Relaxed structures from a DFT study of SiClF adsorbed on Si-terminated MnP-type RhSi(011) (axes b < a < c)

They can include metastable forms and reference structures, such as a clean host or a free molecule. Learned potentials proposed many of the starting structures, and made any amorphous part.

A slab (ClFRh48Si49), relaxed in rev-vdW-DF2 with the first 48 atoms held:
99
Lattice="13.2151 0 0 -5.5688 11.9845 0 0 0 22.5" pbc="T T F"
Si 12.645 1.027 6
Si 5.431 1.414 6
Si 7.949 4.023 6
Si 0.735 4.41 6
Si 3.253 7.019 6
Si 9.255 7.406 6
Si -1.443 10.016 6
Si 4.559 10.403 6
Rh 10.353 0.718 6.726
Rh 1.421 2.201 6.726
Rh 5.657 3.714 6.726
Rh 9.94 5.197 6.726
Rh 0.961 6.71 6.726
Rh 5.244 8.194 6.726
Rh -3.735 9.707 6.726
Rh 0.548 11.19 6.726
Rh 3.475 0.243 6.992
Rh 7.711 1.756 6.992
Rh -1.221 3.239 6.992
Rh 3.015 4.752 6.992
Rh 7.298 6.235 6.992
Rh -1.681 7.748 6.992
Rh 2.602 9.231 6.992
Rh 6.838 10.744 6.992
Si 3.701 2.543 7.718
Si 9.702 2.93 7.718
Si -0.995 5.539 7.718
Si 5.006 5.926 7.718
Si 7.524 8.535 7.718
Si 0.31 8.922 7.718
Si 2.828 11.531 7.718
Si -4.386 11.918 7.718
Si 0.161 2.173 8.795
Si 6.162 2.559 8.795
Si 8.68 5.169 8.795
Si 1.466 5.556 8.795
Si 3.984 8.165 8.795
Si -3.23 8.552 8.795
Si -0.712 11.161 8.795
Si 5.289 11.548 8.795
Rh 6.848 0.35 9.521
Rh 11.084 1.863 9.521
Rh 2.152 3.346 9.521
Rh 6.388 4.859 9.521
Rh -2.544 6.343 9.521
Rh 1.692 7.856 9.521
Rh 5.975 9.339 9.521
Rh -3.004 10.852 9.521
Rh 4.221 1.396 9.739
Rh 8.444 2.923 9.739
Rh -0.477 4.388 9.728
Rh 3.749 5.918 9.737
Rh 3.351 10.378 9.734
Rh 7.571 11.916 9.728
Rh 8.057 7.418 9.78
Rh -0.951 8.893 9.77
Si 8.252 9.726 10.446
Si 9.125 0.706 10.48
Si 1.932 1.09 10.491
Si 4.427 3.708 10.485
Si 10.455 4.069 10.47
Si -0.245 6.682 10.471
Si 5.755 7.066 10.507
Si 1.067 10.072 10.483
Si 9.419 6.424 11.626
Si -2.372 9.811 11.624
Si 5.618 0.471 11.665
Si 11.714 0.776 11.661
Si 0.922 3.475 11.664
Si 6.999 3.8 11.665
Si 2.316 6.799 11.662
Si 4.753 9.438 11.666
Rh 6.866 10.539 12.241
Rh 3.317 0.169 12.285
Rh 7.717 1.582 12.268
Rh -1.373 3.147 12.256
Rh 3.008 4.591 12.272
Rh 7.136 6.152 12.316
Rh 2.452 9.162 12.284
Rh -1.754 7.591 12.417
Rh 0.72 1.169 12.509
Rh 5.008 2.642 12.502
Rh 9.239 4.149 12.487
Rh 0.294 5.662 12.517
Rh 4.54 7.161 12.527
Rh -0.154 10.152 12.491
Rh 4.154 11.616 12.495
Rh 8.846 8.588 12.615
Si 9.948 1.933 13.041
Si 2.71 2.354 13.048
Si -1.98 5.284 13.042
Si -4.152 10.95 13.036
Si 1.844 11.34 13.039
Si 5.238 4.939 13.066
Si 0.571 7.952 13.056
Si 6.528 8.325 13.097
Si -2.91 8.088 14.373
F -2.36 9.253 15.345
Cl 9.842 6.585 15.751

A slab (ClFRh48Si49), relaxed in rev-vdW-DF2 with the first 48 atoms held:
99
Lattice="13.2151 0 0 -5.5688 11.9845 0 0 0 22.5" pbc="T T F"
Si 12.645 1.027 6
Si 5.431 1.414 6
Si 7.949 4.023 6
Si 0.735 4.41 6
Si 3.253 7.019 6
Si 9.255 7.406 6
Si -1.443 10.016 6
Si 4.559 10.403 6
Rh 10.353 0.718 6.726
Rh 1.421 2.201 6.726
Rh 5.657 3.714 6.726
Rh 9.94 5.197 6.726
Rh 0.961 6.71 6.726
Rh 5.244 8.194 6.726
Rh -3.735 9.707 6.726
Rh 0.548 11.19 6.726
Rh 3.475 0.243 6.992
Rh 7.711 1.756 6.992
Rh -1.221 3.239 6.992
Rh 3.015 4.752 6.992
Rh 7.298 6.235 6.992
Rh -1.681 7.748 6.992
Rh 2.602 9.231 6.992
Rh 6.838 10.744 6.992
Si 3.701 2.543 7.718
Si 9.702 2.93 7.718
Si -0.995 5.539 7.718
Si 5.006 5.926 7.718
Si 7.524 8.535 7.718
Si 0.31 8.922 7.718
Si 2.828 11.531 7.718
Si -4.386 11.918 7.718
Si 0.161 2.173 8.795
Si 6.162 2.559 8.795
Si 8.68 5.169 8.795
Si 1.466 5.556 8.795
Si 3.984 8.165 8.795
Si -3.23 8.552 8.795
Si -0.712 11.161 8.795
Si 5.289 11.548 8.795
Rh 6.848 0.35 9.521
Rh 11.084 1.863 9.521
Rh 2.152 3.346 9.521
Rh 6.388 4.859 9.521
Rh -2.544 6.343 9.521
Rh 1.692 7.856 9.521
Rh 5.975 9.339 9.521
Rh -3.004 10.852 9.521
Rh -0.473 4.386 9.735
Rh 3.748 5.925 9.728
Rh 8.045 7.389 9.738
Rh -0.948 8.916 9.739
Rh 3.346 10.381 9.727
Rh 7.573 11.909 9.736
Rh 4.235 1.428 9.782
Rh 8.44 2.899 9.773
Si 4.426 3.736 10.441
Si 9.146 0.69 10.471
Si 1.932 1.073 10.508
Si 10.458 4.08 10.486
Si -0.267 6.699 10.481
Si 5.755 7.084 10.491
Si 8.25 9.7 10.486
Si 1.063 10.062 10.47
Si 5.598 0.43 11.628
Si 7.022 3.818 11.623
Si 11.711 0.807 11.661
Si 0.93 3.445 11.666
Si 9.443 6.463 11.665
Si 2.322 6.768 11.662
Si 4.749 9.467 11.662
Si -2.391 9.793 11.667
Rh 3.042 4.547 12.242
Rh 3.315 0.16 12.319
Rh -1.37 3.171 12.286
Rh 7.141 6.164 12.282
Rh -1.674 7.574 12.27
Rh 2.453 9.139 12.252
Rh 6.832 10.584 12.273
Rh 7.635 1.596 12.439
Rh 0.719 1.169 12.528
Rh 9.238 4.159 12.496
Rh 0.331 5.624 12.495
Rh 4.545 7.163 12.509
Rh 8.832 8.634 12.502
Rh -0.151 10.14 12.489
Rh 4.12 11.654 12.515
Rh 5.023 2.595 12.598
Si 5.239 4.96 13.025
Si -1.978 5.348 13.041
Si 0.557 7.925 13.04
Si 6.535 8.346 13.05
Si 1.846 11.272 13.039
Si 9.967 1.958 13.054
Si 2.706 2.334 13.098
Si -4.153 10.931 13.067
Si 6.465 2.129 14.38
F 6.048 0.977 15.432
Cl 7.176 3.619 15.653

A slab (ClFRh48Si49), relaxed in rev-vdW-DF2 with the first 48 atoms held:
99
Lattice="13.2151 0 0 -5.5688 11.9845 0 0 0 22.5" pbc="T T F"
Si 12.645 1.027 6
Si 5.431 1.414 6
Si 7.949 4.023 6
Si 0.735 4.41 6
Si 3.253 7.019 6
Si 9.255 7.406 6
Si -1.443 10.016 6
Si 4.559 10.403 6
Rh 10.353 0.718 6.726
Rh 1.421 2.201 6.726
Rh 5.657 3.714 6.726
Rh 9.94 5.197 6.726
Rh 0.961 6.71 6.726
Rh 5.244 8.194 6.726
Rh -3.735 9.707 6.726
Rh 0.548 11.19 6.726
Rh 3.475 0.243 6.992
Rh 7.711 1.756 6.992
Rh -1.221 3.239 6.992
Rh 3.015 4.752 6.992
Rh 7.298 6.235 6.992
Rh -1.681 7.748 6.992
Rh 2.602 9.231 6.992
Rh 6.838 10.744 6.992
Si 3.701 2.543 7.718
Si 9.702 2.93 7.718
Si -0.995 5.539 7.718
Si 5.006 5.926 7.718
Si 7.524 8.535 7.718
Si 0.31 8.922 7.718
Si 2.828 11.531 7.718
Si -4.386 11.918 7.718
Si 0.161 2.173 8.795
Si 6.162 2.559 8.795
Si 8.68 5.169 8.795
Si 1.466 5.556 8.795
Si 3.984 8.165 8.795
Si -3.23 8.552 8.795
Si -0.712 11.161 8.795
Si 5.289 11.548 8.795
Rh 6.848 0.35 9.521
Rh 11.084 1.863 9.521
Rh 2.152 3.346 9.521
Rh 6.388 4.859 9.521
Rh -2.544 6.343 9.521
Rh 1.692 7.856 9.521
Rh 5.975 9.339 9.521
Rh -3.004 10.852 9.521
Rh 4.223 1.398 9.738
Rh 8.443 2.927 9.735
Rh -0.472 4.397 9.735
Rh 3.749 5.916 9.736
Rh -0.952 8.909 9.725
Rh 3.345 10.384 9.731
Rh 7.568 11.906 9.726
Rh 8.042 7.389 9.783
Si 9.123 0.712 10.486
Si 1.926 1.083 10.484
Si 4.432 3.71 10.482
Si 10.458 4.072 10.475
Si -0.264 6.705 10.494
Si 5.744 7.071 10.486
Si 8.259 9.704 10.484
Si 1.054 10.071 10.482
Si 9.49 6.457 11.601
Si 4.724 9.471 11.63
Si 5.621 0.469 11.666
Si 11.707 0.806 11.658
Si 0.911 3.466 11.673
Si 7.004 3.812 11.66
Si 2.319 6.794 11.666
Si -2.396 9.776 11.671
Rh 6.861 10.57 12.24
Rh 3.311 0.157 12.267
Rh 7.717 1.594 12.274
Rh -1.394 3.173 12.271
Rh 3.016 4.584 12.267
Rh -1.673 7.597 12.265
Rh 2.449 9.158 12.27
Rh 0.717 1.159 12.506
Rh 5.013 2.646 12.499
Rh 9.232 4.179 12.482
Rh 0.314 5.64 12.515
Rh 7.209 6.128 12.478
Rh 4.574 7.151 12.519
Rh -0.153 10.16 12.496
Rh 4.15 11.637 12.506
Rh 8.819 8.565 12.676
Si 2.712 2.341 13.033
Si 1.842 11.341 13.041
Si 9.943 1.964 13.056
Si 5.234 4.93 13.101
Si -1.973 5.348 13.129
Si 0.546 7.943 13.058
Si 6.46 8.423 13.059
Si -4.143 10.921 13.086
Si 8.556 6.812 14.274
Cl 10.357 5.803 15.303
F 7.829 7.042 15.702
